Relaxed surfaces of TeHf7O16 (Pc)

Miller indices refer to the conventional cell with roughly a = 20.8 Å, b = 5.2 Å, c = 5.3 Å, beta = 99.2°. A slab's termination, or an adsorbate's site, needn't be the most stable one. Unless it was free, the lattice is the bulk crystal's, which may come from another functional.

A (31-1) slab (56 Hf, 128 O and 8 Te atoms), relaxed in r2SCAN with the first 101 atoms held:
192
Lattice="7.4601 0 0 1.7978 22.3067 0 0 0 30.3204" pbc="T T F"
O 6.874 10.106 11.72
O 7.527 12.963 11.743
O 6.954 17.685 11.724
O 3.012 9.594 11.814
O 7.602 20.509 11.763
Hf 7.545 5.7 12.057
O 6.797 7.609 12.142
Hf 5.092 8.723 12.051
O 1.828 6.945 12.177
Hf 3.55 5.811 12.305
Hf 1.07 8.845 12.325
O 0.912 1.175 12.593
O 5.616 5.005 12.634
O 2.625 15.982 12.554
O 3.278 18.837 12.583
O 1.752 4.496 12.742
O 6.236 15.456 12.666
Hf 3.323 11.557 12.873
O 2.564 13.475 12.898
Hf 8.321 14.594 12.877
O 5.045 12.827 13.129
Hf 6.746 11.684 13.16
Hf 4.28 14.723 13.168
O 4.206 7.507 13.443
O 1.37 10.842 13.382
O 5.845 21.869 13.397
O 4.555 2.615 13.546
O 4.976 10.327 13.469
O 2 21.286 13.516
Hf 6.549 17.421 13.714
O 5.788 19.343 13.725
Hf 4.084 20.457 13.717
Hf 2.508 17.55 14.006
O 8.265 18.689 13.989
Hf 7.501 20.588 14.011
O 4.59 16.715 14.207
O 7.569 5.742 14.298
O 0.743 8.574 14.318
O 7.535 13.341 14.29
O 8.206 16.186 14.315
O 7.409 2.979 14.366
O 3.728 5.224 14.384
Te 5.392 4.114 14.511
Hf 0.536 0.962 14.561
Te 1.459 4.199 14.702
Hf 3.931 1.101 14.875
O 2.227 2.177 14.855
O 6.024 0.29 15.038
O 3.234 11.616 15.129
O 3.314 19.196 15.133
O 6.832 11.105 15.224
O 3.887 14.474 15.152
O 3.961 22.02 15.172
Hf 3.905 7.211 15.466
Hf 1.452 10.234 15.46
O 5.648 8.456 15.586
O 3.156 9.12 15.551
Hf 7.37 7.321 15.715
Hf 4.889 10.356 15.734
O 4.732 2.686 16.002
O 1.975 6.515 16.043
O 6.445 17.493 15.963
O 7.097 20.347 15.992
O 2.596 16.967 16.075
O 5.572 6.007 16.151
Hf 7.143 13.068 16.283
O 6.384 14.986 16.307
Hf 4.681 16.105 16.286
O 1.405 14.337 16.538
Hf 3.106 13.195 16.569
Hf 8.1 16.234 16.577
O 0.407 1.073 16.806
O 5.19 12.353 16.791
O 4.022 0.49 16.925
O 8.026 9.018 16.853
O 1.336 11.838 16.878
O 0.914 4.126 16.955
Hf 2.909 18.932 17.123
O 2.148 20.854 17.134
Hf 7.904 21.968 17.126
Hf 6.327 19.061 17.415
O 4.625 20.2 17.399
Hf 3.86 22.098 17.42
O 8.409 18.225 17.616
O 3.929 7.253 17.707
O 4.562 10.085 17.728
O 3.895 14.852 17.699
O 4.566 17.697 17.724
O 3.768 4.489 17.775
O 7.548 6.735 17.793
Te 1.752 5.625 17.92
Hf 4.356 2.473 17.971
Te 5.278 5.71 18.111
Hf 0.29 2.612 18.285
O 6.046 3.688 18.264
O 2.384 1.8 18.448
O 7.054 13.127 18.539
O 7.134 20.707 18.542
O 5.983 1.224 18.581
O 3.192 12.615 18.633
O 7.707 15.985 18.561
O 0.518 5.854 7.503
O 6.706 8.357 8.41
O 3.022 8.635 8.36
O 3.698 11.626 8.37
O 5.38 5.541 8.511
Hf 1.199 7.364 8.639
O 2.96 6.219 8.69
O 1.703 3.573 8.831
Hf 7.252 4.602 8.791
Hf 3.59 4.361 8.894
Hf 4.682 7.499 8.938
O 5.262 2.963 9.094
O 6.257 14.427 9.222
O 6.905 17.414 9.191
O 2.448 14.139 9.286
O 6.237 11.964 9.395
O 1.172 11.366 9.488
Hf 4.439 13.066 9.473
Hf 6.93 10.072 9.629
Hf 2.946 10.302 9.645
Hf 7.89 13.296 9.802
O 0.795 0.953 10.05
O 7.811 6.076 10.02
O 4.974 9.393 10.009
O 1.137 8.886 10.116
O 5.652 19.939 10.119
O 2.055 20.247 10.05
O 2.007 17.774 10.206
O 4.393 17.182 10.307
Hf 7.669 18.82 10.277
Hf 2.703 15.852 10.448
Hf 6.152 16.071 10.49
Hf 3.662 19.079 10.63
O 3.576 1.268 10.68
O 7.334 3.642 10.844
O 3.65 4.318 10.804
O 8.195 15.233 10.848
O 4.429 7.06 10.851
O 3.74 11.878 10.9
O 5.857 0.585 11.041
Te 1.463 2.42 11.002
Te 5.13 2.455 10.989
O 4.375 14.726 10.961
Hf 5.925 21.622 11.256
Hf 1.933 21.793 11.387
O 3.966 21.089 11.676
Hf 5.26 11.696 18.974
Hf 1.261 11.893 19.041
Hf 7.676 8.682 19.097
O 2 9.963 19.15
O 7.04 10.671 19.167
Hf 3.798 8.888 19.319
O 2.832 18.959 19.287
O 0.968 4.216 19.422
O 6.443 18.451 19.418
O 3.423 21.81 19.357
O 5.778 7.979 19.588
O 1.811 7.301 19.7
Hf 3.525 14.511 19.674
Hf 8.478 17.524 19.846
Hf 4.482 17.784 19.853
Hf 6.977 14.737 19.985
O 5.197 15.891 20.018
O 2.797 16.481 19.994
O 4.228 2.516 20.147
O 5.156 13.431 20.236
O 1.51 13.681 20.193
O 0.398 1.93 20.274
O 4.468 10.487 20.258
O 4.824 5.498 20.369
Hf 6.756 20.373 20.499
Hf 2.424 1.087 20.671
Hf 5.889 1.327 20.704
O 4.203 0.01 20.784
Hf 2.733 20.596 20.796
O 8.396 21.711 20.906
O 4.738 19.525 21.002
O 7.717 16.215 21.088
O 8.393 19.239 21.053
O 3.686 7.872 21.248
O 7.846 8.647 21.172
Hf 0.674 3.904 21.336
O 7.426 5.852 21.505
O 2.331 5.161 21.564
Te 5.398 6.954 21.6
Te 1.561 7.185 21.645
Hf 4.079 4.106 21.665
O 2.337 2.728 21.928
O 6.125 3.03 21.86
O 3.487 22.03 21.898
O 4.763 5.542 22.862

A (21-1) slab (42 Hf, 96 O and 6 Te atoms), relaxed in r2SCAN with the first 72 atoms held:
144
Lattice="7.4601 0 0 -2.022 21.0734 0 0 0 28.3487" pbc="T T F"
O 0.912 0.547 11.817
O 3.716 11.339 11.852
Hf 2.729 15.458 11.944
Hf 0.085 5.1 12.021
Hf 3.55 5.168 12.284
O 1.828 6.309 12.341
O 4.386 14.143 12.337
O 0.77 14.682 12.316
Hf -1.312 15.539 12.252
O 1.968 17.353 12.265
O -0.663 6.97 12.414
O 3.012 8.981 12.411
O -0.586 9.501 12.401
O 4.446 16.665 12.421
Hf 0.264 18.454 12.438
O -1.82 19.304 12.373
O 2.025 19.899 12.35
O 1.752 3.8 12.502
O 5.616 4.32 12.478
Hf 5.092 8.084 12.504
Hf 3.681 18.535 12.749
Hf 1.07 8.159 12.794
O 0.067 12.318 12.886
O 4.555 1.814 12.991
O -0.506 16.98 13.631
Hf 0.536 0.019 13.726
O 4.206 6.658 13.681
Hf 3.323 10.747 13.774
O -0.051 2.04 13.859
Hf 3.931 0.105 14.058
Hf -0.714 10.826 14.078
O 2.564 12.636 14.108
O 0.142 19.761 14.126
O 4.002 20.351 14.088
O 2.227 1.17 14.212
Te 5.392 3.138 14.186
O 3.728 4.253 14.24
O 0.109 4.778 14.239
O 4.976 9.437 14.163
O 1.37 9.959 14.16
O 5.045 11.959 14.231
O -1.224 14.628 14.2
O 2.625 15.165 14.175
Hf 0.861 13.744 14.269
Te 1.459 3.19 14.388
Hf 4.28 13.824 14.577
O 0.743 7.57 14.717
O 3.278 17.978 14.665
O 4.732 1.486 15.426
O 0.075 12.279 15.461
Hf 3.905 6.039 15.629
Hf -0.911 16.398 15.553
Hf -0.091 6.108 15.893
O 5.648 7.248 15.949
O 0.746 15.082 15.945
O 4.59 15.621 15.925
Hf 2.508 16.478 15.861
O -1.672 18.293 15.874
O 3.156 7.909 16.022
O -0.628 9.92 16.02
O 3.234 10.441 16.01
O 0.805 17.605 16.029
Hf 4.084 19.394 16.047
O 2 20.244 15.982
O -1.615 20.838 15.959
O 5.572 4.74 16.111
O 1.975 5.259 16.086
Hf 1.452 9.023 16.113
Hf 4.889 9.099 16.403
Hf 0.04 19.475 16.358
O 3.887 13.257 16.495
O 0.914 2.754 16.599
O 0.53 5.943 7.529
O 5.366 5.585 8.446
O 1.729 3.404 8.558
Hf -0.299 4.581 8.614
O 5.359 3.016 8.681
Hf 3.625 4.335 8.657
O 2.943 6.163 8.754
O -0.758 8.314 8.826
O 3.005 8.597 8.823
Hf 1.18 7.305 8.903
O 0.851 0.736 9.217
Hf 4.665 7.43 9.233
O 3.696 11.536 9.323
O 3.691 1.116 9.942
O 0.308 5.814 10.055
Te 1.531 2.144 10.26
Hf -0.529 9.809 10.333
O 5.971 0.432 10.413
Hf 2.931 10.049 10.374
O 1.162 11.109 10.378
O 6.23 11.692 10.421
O 0.258 19.579 10.417
Hf 2.173 20.244 10.399
Te 5.236 2.242 10.55
O -0.116 3.292 10.45
O 3.617 4.015 10.523
O 3.805 19.075 10.466
Hf -1.758 20.243 10.512
O 1.133 8.546 10.6
O 4.973 9.074 10.585
O 2.484 13.948 10.556
O -1.197 14.139 10.624
Hf 4.453 12.784 10.654
O 4.427 6.643 11.036
Hf 0.429 12.981 11.013
O -0.584 17.08 11.191
O 0.62 7.59 17.143
O 3.273 17.895 17.257
Hf 4.283 1.071 17.416
Hf -0.289 11.594 17.358
O 3.686 3.019 17.513
O 2.341 0.121 17.713
O 1.346 10.46 17.726
Hf 3.148 11.792 17.7
O 2.62 15.502 17.74
O -1.001 16.038 17.707
O 3.915 20.61 17.714
Hf 0.343 1.157 17.839
O -0.136 4.977 17.795
O 4.104 5.811 17.792
O 5.146 10.653 17.78
O 6 2.043 17.918
Te 1.617 4.087 17.924
O 1.377 12.901 17.915
Te 5.235 4.314 18.032
O -1.022 13.47 17.987
Hf 4.674 14.538 18.005
Hf 0.652 14.783 18.046
O -0.316 18.767 18.24
O 1.121 2.547 19.044
O 3.905 13.041 19.026
Hf 2.929 17.15 19.105
O 4.593 15.963 19.523
O 0.883 16.24 19.514
Hf -1.063 17.339 19.477
O 4.155 0.36 19.58
O 4.58 18.406 19.642
Hf 0.371 20.121 19.626
Hf 3.832 20.266 19.633
O -1.684 21.022 19.616
O 2.142 18.938 19.708
O -0.367 18.668 20.765

A (011) slab (42 Hf, 96 O and 6 Te atoms), relaxed in r2SCAN with the first 48 atoms held:
144
Lattice="7.4601 0 0 -2.2016 20.5067 0 0 0 24.9292" pbc="T T F"
O 3.098 15.226 11.208
O 4.383 5.074 11.303
O 3.707 10.163 11.26
O -0.038 17.084 11.332
O 1.156 7.017 11.441
O 0.566 12.065 11.388
Hf -1.666 18.471 11.425
O 2.353 20.411 11.369
Hf -0.497 8.381 11.538
Hf -1.091 13.434 11.483
O 3.822 17.65 11.504
O 1.752 1.935 11.611
Hf 0.085 3.321 11.618
O 5.01 7.507 11.622
O 4.41 12.576 11.558
O 5.616 2.43 11.771
Hf 2.328 13.401 11.8
Hf 1.729 18.435 11.767
Hf 3.55 3.292 11.888
Hf 2.927 8.348 11.85
O 1.828 4.34 12.343
O 0.025 19.378 12.286
O 5.207 20.316 12.262
O 1.225 9.353 12.393
O 0.626 14.396 12.354
O 6.204 10.031 12.516
O 5.608 15.095 12.451
O 6.797 4.933 12.644
Te 5.392 0.722 12.954
Hf 3.905 16.065 13
Hf 5.092 5.944 13.12
Hf 4.501 11.011 13.056
Te 1.459 0.7 13.162
O 1.821 16.883 13.238
O 3.012 6.816 13.35
O 2.417 11.863 13.303
Hf -0.139 16.031 13.32
O 3.728 1.747 13.397
Hf 1.07 5.912 13.419
Hf 0.461 10.977 13.373
O -1.795 17.448 13.426
O -0.586 7.307 13.523
O -1.195 12.375 13.468
O 2.53 19.247 13.534
O 0.109 2.239 13.581
O 3.134 14.265 13.598
O 4.206 4.195 13.721
O 3.716 9.22 13.656
O 0.921 0.149 7.386
O -0.183 10.456 7.54
O -0.791 15.534 7.496
O 0.486 5.398 7.574
O 4.201 12.665 7.644
O 3.676 17.702 7.628
O 5.283 2.393 7.678
O 4.775 7.579 7.716
O 1.712 2.822 7.753
O 0.048 18.128 7.759
O 0.626 13.066 7.876
Hf 1.992 18.79 7.945
O 1.205 7.977 7.972
Hf -1.972 18.83 8.042
Hf 3.142 8.707 8.147
Hf -1.465 13.815 8.134
Hf 2.562 13.778 8.091
Hf 3.582 3.67 8.162
Hf -0.336 3.797 8.196
Hf -0.892 8.774 8.197
O 3.643 0.213 8.259
O 3.743 20.028 8.292
O 5.354 4.782 8.507
O 1.849 15.628 8.64
O 4.838 9.824 8.694
O 2.412 10.514 8.729
O 4.269 14.875 8.69
Te 1.533 1.064 8.934
O 2.942 5.413 8.859
Hf -0.009 16.392 9.122
Te 5.211 1.087 9.195
Hf 0.575 11.365 9.171
Hf 1.148 6.337 9.275
O -0.166 1.982 9.435
O 5.496 17.309 9.517
O 6.639 7.151 9.644
O 6.057 12.242 9.594
Hf 3.553 16.469 9.642
Hf 4.722 6.314 9.724
Hf 4.129 11.404 9.692
O 1.911 17.963 9.703
O 3.596 2.779 9.818
O 3.072 7.709 9.834
O 2.465 12.806 9.777
O -1.43 19.717 9.757
O -0.184 9.604 9.935
O -0.725 14.658 9.878
O 0.274 4.519 9.952
O 0.179 9.744 14.948
O -0.493 14.847 14.899
O 0.943 4.593 14.955
O 3.749 16.708 14.992
O 5.013 6.577 15.103
O 4.382 11.635 15.057
O -1.218 20.039 15.147
O 0.74 12.201 15.235
Hf 2.672 13.014 15.235
O 0.148 17.297 15.158
Hf 2.072 18.198 15.223
O 5.545 1.237 15.323
O 1.354 7.095 15.291
Hf 3.295 7.912 15.305
Hf 3.936 2.728 15.404
O 2.023 1.922 15.585
Hf -1.886 18.126 15.593
Hf -1.211 13.087 15.726
Hf 0.063 2.792 15.766
Hf -0.59 7.958 15.763
O 5.737 3.841 15.899
O 3.803 19.005 16.035
O 5.04 8.885 16.147
O 1.951 14.643 16.133
O 1.347 19.875 16.103
O 4.394 13.935 16.15
O 2.594 9.517 16.278
O 3.269 4.324 16.47
Hf 0.209 15.734 16.64
Hf 1.501 5.414 16.709
Hf 4.969 5.482 16.747
Hf 0.837 10.586 16.692
Hf 4.304 10.651 16.75
Hf 3.65 15.745 16.694
Te 1.828 0.099 16.852
O 5.575 16.45 16.886
O -0.605 6.279 17.005
O 6.219 11.394 16.985
Te 5.45 0.405 17.091
O 7.288 1.167 17.126
O 3.294 6.706 17.078
O 2.629 11.824 17.098
O 1.995 16.906 17.086
O 4.269 1.898 17.326
O -0.456 14.026 17.306
O -1.013 18.847 17.301
O 0.671 3.811 17.382
O 0.129 8.919 17.367

A (11-1) slab (42 Hf, 96 O and 6 Te atoms), relaxed in r2SCAN with the first 60 atoms held:
144
Lattice="7.4601 0 0 1.6182 20.4549 0 0 0 27.7157" pbc="T T F"
O 6.204 11.053 11.512
Hf 7.545 4.291 11.845
O 3.134 15.414 11.809
Hf 4.501 12.115 11.866
O 2.417 12.998 11.954
O 6.265 13.531 12.024
O 1.752 2.927 12.09
Hf 3.55 4.312 12.117
O 4.555 0.886 12.221
O 5.616 3.443 12.158
Hf 7.921 12.14 12.183
O 1.828 5.425 12.374
O 6.797 6.063 12.562
Hf 2.154 19.444 12.627
Hf 5.092 7.143 12.848
O 3.716 10.463 12.78
O 3.782 18.063 12.787
O 3.012 8.043 12.915
O 7.642 18.651 12.853
O 6.874 8.557 12.997
O 6.918 16.213 13.002
Hf 5.549 19.471 12.97
O 7.409 0.956 13.115
Hf 1.07 7.167 13.147
O 2.227 0.037 13.309
Te 5.392 1.978 13.631
Hf 2.729 14.501 13.597
Te 1.459 1.994 13.839
O 4.206 5.532 13.755
O 4.386 13.137 13.752
O 8.23 13.671 13.827
O 3.728 3.066 13.881
Hf 6.148 14.526 13.915
O 7.569 3.584 13.972
O 7.527 11.244 13.971
O 1.968 16.31 14.248
O 4.446 15.605 14.279
O 4.732 0.134 14.56
Hf 3.323 9.541 14.568
Hf 7.725 17.363 14.612
O 4.976 8.183 14.719
O 5.64 18.211 14.698
O 1.37 8.697 14.809
O 2.025 18.8 14.781
O 0.743 6.247 14.936
Hf 6.746 9.565 14.881
Hf 3.681 17.388 14.933
O 5.045 10.653 15.232
O 2.564 11.341 15.23
O 6.954 15.702 15.527
Hf 3.905 4.579 15.563
Hf 8.321 12.403 15.584
O 6.236 13.286 15.672
O 2.625 13.819 15.742
O 5.572 3.215 15.808
Hf 7.37 4.6 15.835
O 0.914 1.174 15.939
O 1.975 3.731 15.875
Hf 4.28 12.428 15.901
O 5.648 5.713 16.092
O 0.526 5.939 7.565
O 1.712 3.285 8.111
O 0.921 0.523 8.246
O 5.322 2.822 8.163
Hf 3.602 4.131 8.394
Hf 7.165 4.398 8.383
O 5.351 5.402 8.386
O 2.93 5.9 8.848
O 5.941 0.04 9.134
O 3.641 0.721 9.139
O 7.501 18.07 9.065
O 3.866 18.513 9.07
Hf 1.178 7.016 9.166
Hf 5.812 19.197 9.158
Hf 1.853 19.271 9.233
O 6.694 8.028 9.26
O 2.996 8.276 9.319
O 3.027 15.848 9.304
Hf 4.656 7.061 9.508
Te 1.508 1.707 9.598
Te 5.222 1.729 9.828
O 7.326 2.809 9.95
O 7.753 5.344 10.031
O 8.011 13.053 9.981
O 3.637 3.467 10.176
O 4.478 13.551 10.151
Hf 6.389 14.252 10.191
O 3.687 11.021 10.344
Hf 2.389 14.235 10.251
O 5.686 16.185 10.387
O 8.112 15.424 10.612
Hf 3.802 16.983 10.718
O 0.727 0.007 10.753
O 1.874 18.009 10.946
Hf 6.923 9.196 11.013
O 5.737 18.678 11.022
O 1.099 7.888 11.061
O 4.977 8.432 11.138
Hf 2.947 9.426 11.126
O 4.432 5.973 11.152
Hf 7.386 17.169 11.223
O 1.145 10.406 11.354
O 3.231 6.351 16.401
Hf 5.9 19.881 16.424
O 7.466 10.75 16.513
O 7.574 18.333 16.464
O 3.966 18.955 16.54
Hf 1.433 7.28 16.636
O 6.863 8.312 16.553
O 3.301 8.882 16.623
Hf 4.914 7.499 16.732
O 3.355 16.463 16.711
Hf 1.933 19.875 16.829
O 3.666 1.308 16.878
O 5.997 0.336 17.071
O 0.598 5.752 17.387
O 8.2 13.326 17.448
Hf 6.488 14.714 17.393
Te 1.627 2.249 17.491
O 7.318 3.139 17.498
Te 5.246 2.467 17.635
O 4.105 3.978 17.639
O 4.022 11.373 17.64
O 4.55 13.848 17.552
Hf 2.634 14.882 17.882
O 5.778 16.467 18.009
O 8.219 15.779 18.119
Hf 7.193 9.65 18.198
O 1.121 0.546 18.303
Hf 4.036 17.661 18.252
Hf 7.482 17.68 18.299
O 1.399 8.443 18.41
O 1.949 18.428 18.396
O 5.147 8.669 18.455
O 5.821 18.886 18.476
Hf 3.21 9.724 18.569
O 1.42 10.833 18.821
O 6.444 11.26 19.232
O 3.359 16.1 19.239
Hf 4.643 12.41 19.256
Hf 8.135 12.598 19.274
O 2.595 13.371 19.409
O 6.415 13.754 19.368
O 3.866 10.827 20.112

A (11-1) slab (42 Hf, 96 O and 6 Te atoms), relaxed in r2SCAN with the first 60 atoms held:
144
Lattice="7.4601 0 0 1.6182 20.4549 0 0 0 27.7096" pbc="T T F"
O 5.608 16.022 11.495
Hf 6.963 9.253 11.815
O 2.53 20.301 11.807
Hf 3.905 17.075 11.859
O 1.821 17.923 11.945
O 1.156 7.895 11.966
O 5.665 18.512 12.028
O 5.01 8.409 12.056
Hf 2.927 9.277 12.128
O 4.383 5.959 12.183
Hf 7.321 17.1 12.18
O 1.225 10.365 12.479
O 6.204 11.053 12.477
Hf 7.545 4.291 12.81
Hf 4.501 12.115 12.831
O 3.134 15.414 12.774
O 2.417 12.998 12.919
O 6.265 13.531 12.989
O 1.752 2.927 13.055
O 5.616 3.443 13.123
Hf 3.55 4.312 13.082
Hf 7.921 12.14 13.148
O 4.555 0.886 13.186
O 1.828 5.425 13.339
O 6.797 6.063 13.527
Hf 2.154 19.444 13.592
O 3.716 10.463 13.745
Hf 5.092 7.143 13.813
O 3.782 18.063 13.752
O 7.642 18.651 13.818
O 3.012 8.043 13.88
Hf 5.549 19.471 13.935
O 6.874 8.557 13.962
O 6.918 16.213 13.967
O 7.409 0.956 14.08
Hf 1.07 7.167 14.112
O 2.227 0.037 14.274
Te 5.392 1.978 14.596
Hf 2.729 14.501 14.562
O 4.206 5.532 14.72
O 4.386 13.137 14.717
Te 1.459 1.994 14.804
O 3.728 3.066 14.846
O 8.23 13.671 14.792
O 7.569 3.584 14.937
O 7.527 11.244 14.936
Hf 6.148 14.526 14.88
O 4.446 15.605 15.244
O 1.968 16.31 15.213
O 4.732 0.134 15.525
Hf 3.323 9.541 15.533
Hf 7.725 17.363 15.577
O 4.976 8.183 15.684
O 5.64 18.211 15.663
O 2.025 18.8 15.746
O 1.37 8.697 15.773
Hf 6.746 9.565 15.846
O 0.743 6.247 15.901
Hf 3.681 17.388 15.898
O 5.045 10.653 16.197
O 7.377 10.856 7.586
O 4.82 7.937 8.305
O 1.192 8.318 8.346
O 0.484 5.624 8.447
Hf 3.129 9.083 8.439
Hf 6.581 9.281 8.452
O 4.807 10.429 8.479
O 2.376 10.868 8.847
O 5.324 2.71 9.148
O 1.712 3.119 9.127
Hf 8.052 11.947 9.132
O 0.85 0.426 9.295
O 6.116 13.012 9.263
O 2.399 13.266 9.303
Hf 3.596 4.04 9.354
Hf 7.134 4.157 9.381
O 5.363 5.213 9.471
Hf 4.055 12.045 9.512
O 2.951 5.898 9.679
Hf 1.132 6.875 9.896
O 7.46 18.021 9.995
O 3.688 0.674 10.058
O 7.232 10.314 10.061
O 3.895 18.516 10.09
O 6.662 7.827 10.151
Hf 5.814 19.164 10.153
O 3.063 8.331 10.259
O 3.067 16.009 10.343
Hf 1.867 19.147 10.265
Hf 4.736 6.942 10.37
O 7.58 20.39 10.501
Te 1.541 1.598 10.611
Te 5.217 1.691 10.907
O 7.318 2.619 10.969
O 7.725 5.222 10.953
Hf 6.344 14.148 10.998
O 3.58 3.469 11.14
O 7.987 12.857 11.063
O 4.381 13.411 11.135
Hf 2.346 14.38 11.114
O 3.779 10.949 11.169
O 8.011 15.377 11.354
O 2.634 11.305 16.328
O 6.907 15.688 16.503
Hf 8.301 12.266 16.619
O 6.255 13.264 16.553
O 2.684 13.832 16.62
Hf 3.875 4.412 16.659
Hf 4.304 12.489 16.736
O 5.515 2.896 16.841
O 1.967 3.654 16.935
O 1.07 1.108 16.975
Hf 7.478 4.579 17.018
O 5.652 5.568 17.039
O 3.183 6.203 17.304
O 7.542 10.695 17.37
O 7.57 18.266 17.44
Hf 5.898 19.781 17.397
Hf 1.423 7.372 17.459
Hf 4.902 7.388 17.509
O 6.787 8.169 17.514
O 3.959 18.827 17.537
O 3.271 8.654 17.6
O 3.347 16.36 17.631
Hf 1.97 19.805 17.841
O 6.012 0.246 18.038
O 3.647 1.149 18.009
Hf 6.582 14.62 18.198
O 0.658 5.846 18.409
O 8.253 13.405 18.39
O 4.533 13.639 18.45
Te 1.65 2.135 18.56
O 7.344 3.084 18.556
Hf 2.586 14.727 18.586
Te 5.265 2.29 18.668
O 4.132 3.836 18.67
O 8.235 15.772 18.924
O 5.797 16.257 19.135
Hf 4.019 17.429 19.24
Hf 7.484 17.582 19.275
O 1.056 0.473 19.364
O 1.964 18.319 19.381
O 5.785 18.737 19.407
O 3.276 15.812 20.103

A (210) slab (42 Hf, 96 O and 6 Te atoms), relaxed in r2SCAN with the first 51 atoms held:
144
Lattice="5.3382 0 0 2.2615 22.9027 0 0 0 28.5174" pbc="T T F"
O 2.922 4.943 11.737
O 3.836 9.593 12.14
O 2.349 21.261 12.145
Hf 2.074 8.364 12.244
Hf 6.01 19.936 12.342
O 5.591 4.56 12.485
Hf 3.922 13.794 12.612
Hf 5.576 2.506 12.673
O 3.948 15.9 12.715
O 2.455 12.09 12.894
O 4.122 0.814 12.982
O 5.124 12.056 12.959
O 1.452 0.779 13.05
O 0.786 6.934 13.182
O 2.132 18.496 13.248
O 3.456 6.899 13.252
O 4.801 18.468 13.303
Hf 2.007 5.178 13.542
O 5.663 14.387 13.631
Te 5.589 16.554 13.589
O 1.992 3.144 13.749
Hf 3.84 10.631 13.905
O 2.08 9.426 14.017
Hf 2.438 22.217 13.957
O 6.069 20.944 14.129
O 2.994 14 14.389
O 4.662 2.766 14.489
Hf 6.592 12.826 14.505
Hf 2.907 1.52 14.602
O 4.749 9.035 14.782
O 3.4 20.616 14.771
Hf 4.743 6.975 14.961
Hf 3.341 18.577 15.001
O 0.624 5.242 15.336
O 3.293 5.281 15.26
O 4.631 16.865 15.322
O 1.961 16.822 15.407
O 1.632 0.077 15.537
O 5.295 11.427 15.468
O 4.301 0.047 15.596
O 2.626 11.383 15.554
Hf 1.171 9.65 15.825
Hf 5.107 21.222 15.904
O 1.167 7.612 16.017
O 6.617 14.144 16.152
Te 2.919 15.235 16.169
O 5.018 19.194 16.19
Hf 4.676 3.79 16.258
O 2.922 2.571 16.377
O 3.836 7.222 16.781
O 2.349 18.889 16.786
O 4.186 17.907 7.12
O 5.139 20.704 7.13
O 0.119 0.667 7.459
O 0.726 6.646 7.545
O 3.653 11.842 7.482
Hf 6.355 22.242 7.839
Hf 2.215 10.598 7.953
Te 5.458 19.034 8.034
Hf 3.983 16.145 8.161
Hf 5.773 4.83 8.299
O 2.57 14.564 8.328
O 4.335 3.27 8.394
O 5.135 14.424 8.353
O 1.58 3.146 8.507
O 3.289 9.099 8.573
O 6.058 9.294 8.589
O 7.401 20.936 8.697
Hf 1.827 7.551 8.995
Hf 3.827 13.039 9.138
Hf 0.226 1.734 9.175
O 5.484 16.785 9.201
O 2.084 5.506 9.287
O 3.656 0.425 9.396
O 1.971 11.81 9.401
O 2.783 16.704 9.606
O 4.448 19.509 9.552
Hf 6.579 15.161 9.765
Hf 3.027 3.797 9.936
O 4.708 5.224 9.889
O 1.084 0.053 10.132
O 4.673 11.392 10.128
Hf 4.71 9.358 10.26
Hf 3.195 20.95 10.346
O 3.283 7.657 10.643
O 5.95 7.598 10.663
O 5.304 13.784 10.836
O 7.142 19.168 10.751
O 4.344 2.337 10.927
O 1.696 2.4 10.93
O 2.631 13.745 10.893
Hf 6.454 12.044 11.244
Hf 2.813 0.669 11.263
O 1.135 9.971 11.367
O 4.986 21.419 11.428
Te 2.855 17.633 11.451
O 6.719 16.418 11.565
Hf 4.642 6.174 11.672
Hf 2.115 5.994 16.85
Hf 6.04 17.543 16.949
O 0.291 2.214 17.128
Hf 3.945 11.425 17.233
O 4.104 13.5 17.226
Hf 0.293 0.139 17.256
O 5.056 9.7 17.541
O 2.412 9.854 17.621
O 3.684 21.334 17.644
O 6.358 21.387 17.627
O 3.473 4.526 17.868
O 0.804 4.588 17.861
O 2.174 16.084 17.88
O 4.873 16.016 18.036
O 5.739 11.988 18.234
Hf 2.04 2.813 18.26
Te 5.674 14.029 18.281
O 2.061 0.796 18.4
O 2.038 6.992 18.617
Hf 3.745 8.372 18.586
Hf 2.339 19.928 18.628
O 6.046 18.466 18.726
O 4.756 0.379 19.1
O 3.117 11.793 19.154
O 3.316 18.208 19.223
O 4.664 6.69 19.263
Hf 1.252 10.483 19.364
Hf 5.147 22.01 19.379
Hf 4.93 4.626 19.524
Hf 3.513 16.116 19.578
O 4.486 14.17 19.815
O 0.674 2.883 19.926
O 3.449 3.088 19.944
O 5.208 9.083 20.013
O 3.787 20.588 20.064
Hf 0.996 7.369 20.222
O 2.449 8.932 20.155
O 6.356 20.473 20.157
Hf 4.914 18.871 20.262
O 2.17 14.614 20.421
Hf 4.506 1.567 20.553
Te 2.969 12.917 20.759
O 1.322 11.88 20.856
O 3.073 0.314 21.028
O 0.721 5.546 20.956
O 4.624 17.041 20.989
